Relaxed structures from a DFT study of Mo on Al's site paired with one Al vacancy in Mo3Al (Pm-3n)

They can include metastable forms and reference structures, such as a clean host or a free molecule. Learned potentials proposed many of the starting structures, and made any amorphous part.

A periodic cell (Al30Mo97), relaxed in r2SCAN:
127
Lattice="9.8923 9.8923 0 9.8923 0 9.8923 9.8923 -9.8923 0" pbc="T T T"
Mo 9.896 -7.406 1.229
Mo 9.89 -2.47 1.233
Mo 14.836 -2.485 1.233
Mo 4.949 -2.426 1.223
Mo 4.949 2.426 1.223
Mo 9.89 2.47 1.233
Mo 14.836 2.485 1.233
Mo 9.896 7.407 1.229
Mo 3.727 0 2.414
Mo 6.171 0 2.418
Al 12.374 -7.418 2.473
Mo 8.655 -4.94 2.475
Mo 11.13 -4.945 2.475
Mo 13.603 -4.945 2.471
Mo 16.076 -4.949 2.47
Al 7.417 -2.467 2.466
Al 12.363 -2.472 2.469
Al 17.309 -2.478 2.474
Mo 8.647 0 2.473
Mo 11.126 0 2.465
Mo 13.601 0 2.476
Mo 16.072 0 2.465
Mo 18.553 0 2.481
Mo 21.027 0 2.487
Al 7.416 2.468 2.466
Al 12.363 2.472 2.469
Al 17.309 2.478 2.475
Mo 8.655 4.941 2.475
Mo 11.13 4.945 2.475
Mo 13.603 4.946 2.471
Mo 16.076 4.949 2.47
Al 12.374 7.419 2.473
Mo 14.84 -7.412 3.7
Mo 9.89 -2.472 3.704
Mo 14.838 -2.468 3.708
Mo 19.788 -2.463 3.709
Mo 9.89 2.473 3.704
Mo 14.838 2.469 3.708
Mo 19.788 2.463 3.709
Mo 14.84 7.412 3.7
Mo 12.367 -6.183 4.942
Mo 17.312 -6.183 4.94
Al 9.893 -4.946 4.944
Al 14.839 -4.946 4.944
Mo 12.367 -3.709 4.945
Mo 17.312 -3.709 4.947
Mo 7.414 -1.237 4.94
Mo 12.371 -1.237 4.941
Mo 17.306 -1.237 4.947
Mo 22.263 -1.237 4.947
Al 4.947 0 4.905
Al 9.892 0 4.926
Mo 7.414 1.237 4.94
Mo 12.371 1.237 4.94
Mo 17.306 1.237 4.947
Mo 22.263 1.237 4.947
Mo 12.367 3.709 4.945
Mo 17.312 3.709 4.947
Al 9.893 4.946 4.944
Al 14.839 4.946 4.944
Mo 12.367 6.184 4.942
Mo 17.312 6.184 4.94
Al 14.84 0 4.982
Al 19.784 0 4.961
Mo 14.838 -7.423 6.179
Mo 9.895 -2.463 6.178
Mo 14.84 -2.48 6.187
Mo 19.782 -2.472 6.183
Mo 9.895 2.463 6.178
Mo 14.84 2.481 6.187
Mo 19.782 2.473 6.183
Mo 14.838 7.424 6.179
Al 17.309 -7.414 7.413
Mo 13.603 -4.947 7.416
Mo 16.076 -4.943 7.417
Mo 18.547 -4.94 7.412
Mo 21.023 -4.945 7.412
Al 12.374 -2.474 7.415
Al 17.309 -2.468 7.421
Al 22.255 -2.472 7.418
Mo 8.66 0 7.406
Mo 11.135 0 7.4
Mo 18.54 0 7.414
Mo 21.018 0 7.422
Mo 23.493 0 7.411
Mo 25.964 0 7.422
Al 12.374 2.474 7.415
Al 17.309 2.468 7.421
Al 22.255 2.472 7.418
Mo 13.603 4.947 7.416
Mo 16.076 4.944 7.417
Mo 18.547 4.941 7.412
Mo 21.023 4.945 7.412
Al 17.309 7.414 7.413
Mo 13.62 0 7.473
Mo 16.064 0 7.469
Mo 19.788 -7.406 8.658
Mo 19.783 -2.47 8.654
Mo 24.728 -2.485 8.655
Mo 14.841 -2.426 8.664
Mo 14.841 2.427 8.664
Mo 19.783 2.47 8.654
Mo 24.728 2.485 8.655
Mo 19.788 7.407 8.658
Mo 17.316 -6.176 9.89
Mo 22.242 -6.185 9.89
Al 14.839 -4.905 9.89
Al 19.784 -4.927 9.89
Mo 17.317 -3.699 9.89
Mo 22.263 -3.708 9.89
Mo 12.436 -1.225 9.89
Mo 17.261 -1.222 9.89
Mo 22.25 -1.235 9.89
Mo 27.197 -1.233 9.89
Mo 9.936 0 9.889
Al 19.746 0 9.89
Al 24.713 0 9.89
Mo 12.437 1.225 9.89
Mo 17.261 1.222 9.89
Mo 22.25 1.235 9.89
Mo 27.197 1.233 9.89
Mo 17.317 3.699 9.89
Mo 22.263 3.709 9.89
Al 14.839 4.905 9.89
Al 19.784 4.927 9.89
Mo 17.316 6.176 9.89
Mo 22.242 6.185 9.89

A periodic cell (Al30Mo97), relaxed in r2SCAN:
127
Lattice="9.8923 9.8923 0 9.8923 0 9.8923 9.8923 -9.8923 0" pbc="T T T"
Mo 9.895 -9.887 0.002
Mo 7.432 -6.179 -0.001
Al 9.897 -4.928 0.001
Mo 12.364 -1.237 0.003
Al 4.963 0.003 0.002
Mo 2.494 1.249 0.041
Mo 17.3 1.234 0
Al 4.944 4.943 0.001
Mo 12.357 6.183 0.004
Mo 12.357 -6.191 0.054
Mo 9.935 -7.397 1.246
Mo 4.949 -2.476 1.236
Mo 9.893 -2.471 1.236
Mo 14.835 -2.479 1.237
Mo 4.897 2.477 1.248
Mo 9.886 2.473 1.236
Mo 14.842 2.479 1.237
Mo 9.895 7.409 1.232
Mo 11.143 -4.994 2.474
Mo 13.588 -4.998 2.47
Mo 8.662 -4.937 2.475
Mo 16.069 -4.942 2.471
Al 7.421 -2.471 2.47
Al 12.364 -2.513 2.47
Al 17.308 -2.477 2.475
Mo 6.179 -0.007 2.472
Mo 8.654 0.005 2.47
Mo 11.13 -0.005 2.47
Mo 13.597 -0.006 2.471
Mo 16.075 0.005 2.462
Mo 18.562 -0.006 2.484
Mo 21.033 0.043 2.493
Mo 3.7 0.057 2.462
Al 7.378 2.471 2.469
Al 12.363 2.472 2.469
Al 17.346 2.478 2.478
Mo 8.652 4.939 2.476
Mo 16.078 4.943 2.471
Mo 11.132 4.951 2.476
Mo 13.6 4.951 2.471
Al 12.373 7.454 2.477
Mo 14.787 -7.42 3.692
Mo 9.893 -2.474 3.704
Mo 14.837 -2.476 3.706
Mo 19.786 -2.461 3.711
Mo 9.885 2.474 3.703
Mo 14.843 2.474 3.706
Mo 19.841 2.465 3.698
Mo 14.839 7.42 3.707
Al 14.834 -9.889 4.941
Mo 12.364 -6.196 4.892
Mo 17.309 -6.185 4.942
Al 14.834 -4.951 4.94
Al 9.895 -4.948 4.94
Mo 12.366 -3.716 4.948
Mo 17.308 -3.71 4.945
Mo 7.412 -1.238 4.941
Mo 12.37 -1.24 4.937
Mo 17.31 -1.238 4.947
Al 9.891 0 4.928
Al 14.839 -0.001 4.944
Mo 7.412 1.239 4.94
Mo 12.37 1.24 4.947
Mo 17.308 1.238 4.947
Mo 22.261 1.251 4.896
Mo 12.366 3.708 4.948
Mo 17.312 3.709 4.945
Al 9.892 4.947 4.945
Al 14.839 4.947 4.944
Mo 12.366 6.186 4.942
Mo 17.314 6.183 4.944
Mo 22.262 -1.231 4.954
Al 19.787 0.005 4.962
Mo 14.842 -7.419 6.173
Mo 9.893 -2.465 6.177
Mo 14.839 -2.476 6.181
Mo 19.785 -2.471 6.184
Mo 9.898 2.465 6.18
Mo 14.836 2.474 6.183
Mo 19.778 2.474 6.177
Mo 14.838 7.421 6.182
Al 17.308 -7.415 7.414
Mo 13.6 -4.947 7.414
Mo 16.075 -4.946 7.413
Mo 18.547 -4.943 7.416
Mo 21.023 -4.942 7.414
Al 12.37 -2.476 7.414
Al 17.313 -2.472 7.419
Al 22.256 -2.47 7.42
Mo 8.659 0.001 7.405
Mo 11.126 0.003 7.407
Mo 13.605 0.002 7.429
Mo 16.077 0 7.419
Mo 18.548 0 7.418
Mo 21.022 0.002 7.419
Mo 23.491 0.002 7.416
Mo 25.963 0 7.425
Al 17.314 2.472 7.419
Al 22.256 2.473 7.377
Mo 13.601 4.948 7.418
Mo 16.076 4.946 7.419
Mo 18.547 4.944 7.411
Mo 21.024 4.943 7.41
Al 17.309 7.416 7.414
Al 12.37 2.481 7.451
Mo 24.723 2.478 8.649
Mo 19.779 -7.406 8.667
Mo 14.842 -2.474 8.652
Mo 19.784 -2.472 8.654
Mo 24.729 -2.479 8.653
Mo 14.848 2.478 8.659
Mo 19.789 2.473 8.653
Mo 19.786 7.408 8.657
Al 14.839 -4.944 9.889
Mo 17.314 -3.707 9.891
Mo 22.259 -3.712 9.884
Mo 12.377 -1.223 9.885
Mo 17.312 -1.236 9.89
Mo 27.191 -1.233 9.891
Al 19.785 0.001 9.891
Al 24.714 0 9.89
Mo 17.312 1.238 9.891
Mo 22.256 1.239 9.884
Mo 17.311 3.707 9.891
Mo 22.258 3.706 9.883
Al 19.785 4.93 9.89
Mo 17.32 6.179 9.89

A periodic cell (Al30Mo97), relaxed in r2SCAN:
127
Lattice="9.8923 9.8923 0 9.8923 0 9.8923 9.8923 -9.8923 0" pbc="T T T"
Mo 7.417 -3.707 0
Mo 12.361 -3.705 0.004
Mo 12.36 -1.231 0.001
Al 4.923 -0.004 0.035
Al 9.875 0.004 0.006
Al 14.825 0 0.001
Mo 19.793 0.001 0.015
Mo 12.361 1.236 0.003
Mo 12.365 3.71 -0.001
Al 9.895 4.931 -0.001
Al 14.837 4.946 0.001
Mo 12.359 6.179 0.005
Mo 9.912 -7.391 1.245
Mo 4.971 -2.497 1.237
Mo 9.875 -2.461 1.232
Mo 14.842 -2.476 1.237
Mo 4.979 2.498 1.235
Mo 9.883 2.469 1.234
Mo 14.839 2.473 1.237
Mo 9.912 7.404 1.234
Mo 12.457 -7.521 2.475
Mo 8.651 -4.946 2.476
Mo 11.133 -4.945 2.478
Mo 13.594 -4.94 2.472
Mo 16.08 -4.941 2.472
Al 7.411 -2.457 2.469
Al 12.355 -2.462 2.467
Al 17.328 -2.467 2.473
Mo 6.084 0.018 2.473
Mo 8.587 0.003 2.467
Mo 11.117 0.001 2.47
Mo 13.599 0.001 2.468
Mo 16.09 -0.002 2.463
Mo 18.632 0.008 2.474
Mo 21.19 0.02 2.507
Al 7.431 2.465 2.469
Al 12.358 2.47 2.469
Al 17.316 2.468 2.472
Mo 8.658 4.942 2.476
Mo 13.6 4.939 2.472
Mo 16.072 4.94 2.471
Mo 11.138 4.954 2.475
Al 12.418 7.449 2.474
Mo 14.873 -7.394 3.712
Mo 9.875 -2.46 3.704
Mo 14.844 -2.472 3.704
Mo 19.804 -2.475 3.712
Mo 9.883 2.47 3.705
Mo 14.84 2.47 3.705
Mo 19.806 2.482 3.7
Mo 14.864 7.39 3.707
Al 9.888 -4.937 4.947
Al 14.839 -4.943 4.948
Mo 12.362 -3.705 4.931
Mo 17.312 -3.709 4.943
Mo 7.388 -1.235 4.946
Mo 12.365 -1.233 4.936
Mo 17.316 -1.237 4.941
Al 9.87 0.004 4.916
Al 14.842 -0.001 4.939
Mo 7.39 1.236 4.949
Mo 12.365 1.236 4.936
Mo 17.317 1.237 4.941
Mo 12.366 3.71 4.941
Mo 17.312 3.711 4.943
Al 9.895 4.944 4.944
Al 14.837 4.943 4.943
Mo 12.368 6.182 4.937
Mo 17.309 6.182 4.941
Al 14.793 9.886 4.907
Mo 12.365 -6.178 4.959
Mo 17.317 -6.18 4.95
Mo 22.232 -1.245 4.971
Al 19.788 -0.002 4.951
Mo 22.247 1.239 4.974
Mo 14.824 -7.425 6.188
Mo 9.887 -2.456 6.176
Mo 14.836 -2.474 6.179
Mo 19.779 -2.471 6.184
Mo 9.89 2.462 6.178
Mo 14.838 2.472 6.174
Mo 19.796 2.473 6.184
Mo 14.834 7.426 6.182
Al 17.306 -7.416 7.415
Mo 13.602 -4.941 7.421
Mo 16.073 -4.944 7.419
Mo 18.546 -4.941 7.414
Mo 21.02 -4.941 7.412
Al 12.365 -2.476 7.406
Al 17.307 -2.472 7.417
Al 22.253 -2.472 7.421
Mo 8.651 -0.003 7.393
Mo 11.116 -0.004 7.392
Mo 13.605 -0.004 7.417
Mo 16.072 0.002 7.423
Mo 18.544 0 7.419
Mo 21.015 -0.002 7.428
Mo 23.491 -0.003 7.428
Mo 25.955 -0.001 7.418
Al 12.367 2.476 7.397
Al 17.312 2.473 7.414
Al 22.256 2.473 7.437
Mo 16.073 4.946 7.415
Mo 18.546 4.944 7.413
Mo 21.02 4.947 7.416
Mo 13.602 4.952 7.412
Al 17.304 7.415 7.413
Mo 14.83 2.47 8.646
Mo 19.791 -7.412 8.659
Mo 14.836 -2.468 8.65
Mo 19.779 -2.466 8.654
Mo 24.726 -2.479 8.653
Mo 19.781 2.471 8.655
Mo 24.727 2.479 8.659
Mo 19.778 7.407 8.655
Mo 17.323 -6.179 9.889
Mo 22.25 -6.177 9.881
Al 19.781 -4.924 9.889
Mo 12.344 -1.239 9.861
Mo 17.289 -1.234 9.881
Mo 27.195 -1.233 9.89
Mo 12.368 1.237 9.862
Mo 17.29 1.236 9.88
Mo 27.2 1.229 9.888
Mo 17.318 3.71 9.883
Al 14.841 4.948 9.888
Mo 17.325 6.179 9.89

A periodic cell (Al30Mo97), relaxed in r2SCAN:
127
Lattice="9.8923 9.8923 0 9.8923 0 9.8923 9.8923 -9.8923 0" pbc="T T T"
Mo 7.429 -6.182 -0.001
Mo 12.367 -6.18 0.004
Mo 7.407 -3.706 0
Mo 12.363 -1.234 0.002
Mo 17.302 -1.234 0.002
Al 9.894 0 0.005
Mo 12.363 1.235 0.002
Mo 17.302 1.234 0.002
Mo 7.407 3.707 0
Mo 7.429 6.182 -0.001
Mo 12.367 6.181 0.004
Mo 4.893 0.001 0.094
Mo 9.914 -7.397 1.236
Mo 4.963 -2.495 1.237
Mo 9.884 -2.469 1.233
Mo 14.839 -2.474 1.237
Mo 4.963 2.496 1.237
Mo 9.884 2.469 1.233
Mo 14.839 2.474 1.237
Mo 9.915 7.398 1.236
Mo 6.038 0.001 2.45
Al 12.413 -7.451 2.479
Mo 11.137 -4.95 2.475
Mo 8.656 -4.939 2.477
Mo 13.601 -4.937 2.474
Mo 16.08 -4.936 2.477
Al 7.417 -2.458 2.473
Al 12.36 -2.468 2.469
Al 17.329 -2.467 2.472
Mo 8.593 0 2.454
Mo 11.116 0 2.473
Mo 13.6 0.001 2.467
Mo 16.086 0 2.461
Mo 18.628 0.001 2.477
Mo 21.137 0 2.476
Al 7.417 2.46 2.473
Al 12.36 2.47 2.469
Al 17.328 2.469 2.472
Mo 8.656 4.94 2.477
Mo 13.601 4.938 2.474
Mo 16.08 4.938 2.477
Mo 11.137 4.951 2.475
Al 12.414 7.452 2.48
Mo 14.869 -7.391 3.716
Mo 9.882 -2.467 3.704
Mo 14.842 -2.47 3.702
Mo 19.811 -2.473 3.709
Mo 9.882 2.468 3.704
Mo 14.842 2.471 3.702
Mo 19.811 2.474 3.709
Mo 14.869 7.392 3.716
Mo 12.368 -6.183 4.939
Mo 17.315 -6.183 4.941
Al 9.895 -4.944 4.945
Al 14.839 -4.94 4.946
Mo 12.367 -3.706 4.943
Mo 17.314 -3.708 4.94
Mo 7.393 -1.237 4.949
Mo 12.363 -1.235 4.939
Mo 17.323 -1.237 4.935
Al 9.87 0 4.916
Al 14.846 0.001 4.931
Al 19.791 0 4.948
Al 24.68 0.001 4.907
Mo 7.393 1.238 4.949
Mo 12.363 1.236 4.939
Mo 17.323 1.238 4.935
Mo 12.367 3.707 4.943
Mo 17.314 3.709 4.94
Al 9.895 4.945 4.945
Al 14.839 4.941 4.946
Mo 12.368 6.184 4.939
Mo 17.315 6.184 4.941
Mo 22.234 -1.236 4.971
Mo 22.234 1.238 4.971
Mo 14.833 -7.427 6.183
Mo 9.891 -2.46 6.178
Mo 14.842 -2.463 6.179
Mo 19.786 -2.472 6.183
Mo 9.891 2.461 6.178
Mo 14.842 2.464 6.179
Mo 19.786 2.473 6.183
Mo 14.833 7.428 6.183
Al 17.305 -7.416 7.414
Mo 13.601 -4.95 7.413
Mo 16.077 -4.946 7.413
Mo 18.546 -4.943 7.412
Mo 21.023 -4.943 7.413
Al 12.368 -2.479 7.41
Al 17.317 -2.474 7.41
Al 22.257 -2.47 7.42
Mo 8.652 0 7.392
Mo 11.123 0 7.4
Mo 13.616 0 7.422
Mo 16.079 0 7.414
Mo 18.551 0 7.425
Mo 21.024 0 7.425
Mo 23.492 0 7.424
Mo 25.957 0 7.416
Al 12.367 2.479 7.41
Al 17.316 2.475 7.41
Al 22.256 2.471 7.42
Mo 16.077 4.947 7.413
Mo 18.546 4.944 7.412
Mo 21.023 4.944 7.414
Mo 13.601 4.95 7.413
Al 17.305 7.417 7.414
Mo 14.844 -2.485 8.65
Mo 14.844 2.486 8.65
Mo 19.778 -7.4 8.657
Mo 19.784 -2.471 8.652
Mo 24.727 -2.478 8.651
Mo 19.784 2.472 8.652
Mo 24.727 2.479 8.651
Mo 19.778 7.401 8.657
Al 19.785 -4.927 9.891
Al 24.73 -4.931 9.891
Mo 22.258 -3.703 9.89
Mo 12.347 -1.226 9.863
Mo 17.303 -1.227 9.876
Al 24.718 0 9.891
Mo 29.655 0 9.89
Mo 12.347 1.226 9.863
Mo 17.303 1.227 9.876
Mo 22.258 3.704 9.889
Al 19.785 4.928 9.891
Al 24.73 4.932 9.891

A periodic cell (Al30Mo97), relaxed in r2SCAN:
127
Lattice="9.8923 9.8923 0 9.8923 0 9.8923 9.8923 -9.8923 0" pbc="T T T"
Mo 12.367 -3.71 0.003
Mo 17.296 -1.233 0.003
Mo 0.041 -0.002 0.004
Mo 17.303 1.233 0
Mo 12.344 6.175 0
Mo 9.884 -7.396 1.24
Mo 9.886 -2.462 1.228
Mo 14.837 -2.486 1.233
Mo 4.962 -2.424 1.214
Mo 4.982 2.428 1.219
Mo 9.897 2.47 1.23
Mo 14.834 2.487 1.233
Mo 9.893 7.403 1.231
Al 3.734 -0.051 2.4
Mo 6.25 0.02 2.423
Mo 12.405 -7.47 2.464
Mo 16.075 -4.965 2.468
Mo 8.65 -4.943 2.475
Mo 11.128 -4.932 2.477
Mo 13.596 -4.939 2.468
Al 7.423 -2.464 2.469
Al 12.36 -2.459 2.467
Al 17.31 -2.481 2.476
Mo 8.67 0.003 2.472
Mo 11.143 0.007 2.465
Mo 13.602 0.003 2.473
Mo 16.057 0 2.464
Mo 18.531 0.009 2.488
Mo 20.983 -0.009 2.477
Al 7.447 2.474 2.472
Al 12.367 2.482 2.467
Al 17.291 2.485 2.475
Mo 8.656 4.936 2.475
Mo 11.13 4.953 2.473
Mo 13.6 4.96 2.468
Mo 16.065 4.962 2.468
Al 12.371 7.43 2.47
Mo 14.853 -7.431 3.701
Mo 9.887 -2.462 3.704
Mo 14.84 -2.474 3.709
Mo 19.784 -2.472 3.711
Mo 9.897 2.472 3.705
Mo 14.834 2.476 3.709
Mo 19.773 2.478 3.705
Mo 14.844 7.427 3.698
Mo 12.36 -6.178 4.949
Mo 17.318 -6.183 4.949
Al 14.839 -4.953 4.942
Al 9.887 -4.937 4.946
Mo 12.366 -3.708 4.933
Mo 17.308 -3.711 4.949
Mo 7.412 -1.234 4.949
Mo 12.372 -1.234 4.94
Mo 17.302 -1.236 4.947
Mo 22.251 -1.246 4.939
Al 4.955 -0.004 4.913
Al 9.892 0.004 4.931
Mo 12.373 1.238 4.942
Mo 17.304 1.241 4.949
Mo 22.254 1.241 4.933
Mo 12.369 3.712 4.945
Al 9.892 4.943 4.944
Al 14.836 4.952 4.941
Mo 12.363 6.177 4.937
Mo 17.31 6.186 4.941
Al 14.839 0.003 4.981
Al 19.776 -0.003 4.959
Mo 7.416 1.239 4.951
Mo 17.306 3.716 4.951
Mo 14.833 -7.431 6.188
Mo 9.897 -2.459 6.177
Mo 14.836 -2.482 6.185
Mo 19.779 -2.472 6.183
Mo 9.901 2.464 6.18
Mo 14.836 2.484 6.185
Mo 19.792 2.471 6.182
Mo 14.84 7.43 6.186
Al 17.311 -7.414 7.418
Mo 13.603 -4.942 7.416
Mo 16.073 -4.942 7.417
Mo 18.546 -4.938 7.414
Mo 21.021 -4.943 7.409
Al 12.373 -2.474 7.411
Al 17.307 -2.468 7.42
Al 22.256 -2.472 7.417
Mo 8.666 -0.002 7.417
Mo 11.136 -0.005 7.393
Mo 18.537 0 7.412
Mo 21.016 -0.003 7.42
Mo 23.494 -0.003 7.406
Mo 25.968 0 7.423
Al 12.376 2.471 7.406
Al 17.311 2.47 7.42
Al 22.258 2.471 7.42
Mo 16.073 4.945 7.417
Mo 18.546 4.942 7.41
Mo 21.02 4.95 7.415
Mo 13.602 4.952 7.411
Al 17.309 7.415 7.416
Mo 13.625 -0.005 7.471
Mo 16.063 0.003 7.471
Mo 19.798 -7.411 8.66
Mo 19.783 -2.466 8.652
Mo 24.726 -2.486 8.656
Mo 14.843 -2.418 8.659
Mo 14.838 2.419 8.661
Mo 19.787 2.473 8.652
Mo 24.726 2.491 8.658
Mo 19.783 7.406 8.657
Mo 17.312 -6.17 9.886
Mo 22.241 -6.188 9.883
Al 14.834 -4.904 9.888
Al 19.78 -4.923 9.888
Mo 17.315 -3.697 9.891
Mo 12.412 -1.243 9.884
Mo 17.254 -1.219 9.888
Mo 22.251 -1.231 9.887
Al 19.748 0.004 9.886
Al 24.711 0.003 9.884
Mo 12.415 1.23 9.88
Mo 17.255 1.224 9.889
Mo 22.252 1.236 9.887
Mo 17.324 3.702 9.885
Mo 22.262 3.709 9.882
Al 14.84 4.909 9.885
Al 19.782 4.928 9.89
Mo 17.316 6.175 9.889

A periodic cell (Al30Mo97), relaxed in r2SCAN:
127
Lattice="9.8923 9.8923 0 9.8923 0 9.8923 9.8923 -9.8923 0" pbc="T T T"
Mo 7.426 -6.179 0
Al 9.895 -4.929 0.001
Al 14.832 -4.942 0.001
Mo 7.41 -3.705 -0.001
Mo 2.481 -1.216 0.003
Mo 17.289 -1.235 0.007
Mo 2.47 1.245 0.015
Mo 17.292 1.238 0.007
Mo 7.406 3.704 0.002
Mo 12.36 6.18 0.006
Mo 12.362 -6.196 0.058
Mo 4.938 0.008 0.057
Mo 9.932 -7.397 1.248
Mo 4.961 -2.464 1.234
Mo 9.897 -2.474 1.231
Mo 14.831 -2.484 1.235
Mo 4.931 2.477 1.242
Mo 9.89 2.471 1.232
Mo 14.837 2.482 1.236
Mo 9.888 7.398 1.236
Mo 20.936 0.027 2.445
Mo 11.145 -5.002 2.471
Mo 13.585 -5.004 2.471
Mo 8.662 -4.934 2.476
Mo 16.07 -4.949 2.477
Al 7.434 -2.472 2.474
Al 12.364 -2.518 2.465
Al 17.304 -2.483 2.474
Mo 6.21 -0.01 2.484
Mo 8.666 0.003 2.456
Mo 11.142 -0.008 2.47
Mo 13.592 -0.007 2.466
Mo 16.052 0.005 2.455
Mo 18.519 -0.008 2.49
Al 3.667 0.097 2.519
Al 7.401 2.469 2.477
Al 12.364 2.476 2.465
Al 17.34 2.481 2.477
Mo 8.649 4.931 2.477
Mo 16.08 4.946 2.476
Mo 11.13 4.952 2.473
Mo 13.599 4.957 2.474
Al 12.366 7.449 2.475
Mo 14.82 -7.422 3.713
Mo 9.897 -2.472 3.704
Mo 14.834 -2.479 3.703
Mo 19.787 -2.469 3.708
Mo 9.892 2.47 3.704
Mo 14.839 2.477 3.702
Mo 19.842 2.466 3.694
Mo 14.855 7.434 3.716
Mo 12.362 -6.194 4.884
Mo 17.315 -6.185 4.943
Al 9.896 -4.948 4.939
Al 14.834 -4.95 4.94
Mo 12.369 -3.717 4.949
Mo 17.307 -3.71 4.944
Mo 12.367 -1.242 4.937
Mo 17.311 -1.239 4.94
Mo 22.257 -1.227 4.936
Al 4.943 0.005 4.935
Al 9.888 0 4.929
Al 14.84 0 4.93
Mo 12.368 1.239 4.946
Mo 17.311 1.242 4.94
Mo 22.246 1.259 4.902
Mo 12.369 3.708 4.948
Mo 17.311 3.712 4.942
Al 9.892 4.944 4.946
Al 14.838 4.95 4.944
Mo 12.363 6.181 4.936
Mo 17.318 6.186 4.944
Mo 7.415 -1.239 4.953
Al 19.782 0.001 4.951
Mo 7.415 1.239 4.956
Mo 14.849 -7.423 6.184
Mo 9.898 -2.464 6.179
Mo 14.84 -2.466 6.179
Mo 19.788 -2.47 6.179
Mo 9.902 2.465 6.183
Mo 14.838 2.467 6.182
Mo 19.782 2.472 6.173
Mo 14.841 7.428 6.188
Al 17.312 -7.414 7.419
Mo 13.601 -4.947 7.41
Mo 16.078 -4.947 7.409
Mo 18.548 -4.941 7.415
Mo 21.024 -4.942 7.414
Al 12.371 -2.474 7.416
Al 17.32 -2.474 7.41
Al 22.26 -2.467 7.412
Mo 8.664 0.001 7.414
Mo 11.137 0.005 7.409
Mo 13.615 0.006 7.421
Mo 16.082 0.001 7.403
Mo 18.553 0.002 7.42
Mo 21.03 0.003 7.402
Mo 23.493 0.006 7.402
Mo 25.967 0.003 7.421
Al 12.37 2.488 7.442
Al 17.319 2.477 7.41
Al 22.26 2.476 7.378
Mo 18.548 4.944 7.407
Mo 21.025 4.947 7.409
Mo 13.602 4.953 7.411
Mo 16.078 4.951 7.414
Al 17.311 7.418 7.419
Mo 14.85 -2.476 8.649
Mo 19.79 -2.476 8.647
Mo 19.793 2.477 8.645
Mo 19.776 -7.402 8.669
Mo 24.726 -2.482 8.651
Mo 14.855 2.482 8.659
Mo 24.723 2.485 8.65
Mo 19.782 7.402 8.659
Al 14.835 -4.947 9.889
Mo 22.261 -3.715 9.876
Mo 17.332 -1.231 9.878
Mo 22.259 -1.24 9.889
Al 19.806 0 9.881
Al 24.709 0.001 9.881
Mo 29.65 -0.003 9.879
Mo 17.328 1.229 9.878
Mo 22.259 1.238 9.88
Mo 22.26 3.705 9.877
Al 19.782 4.926 9.888
Mo 17.314 6.179 9.89
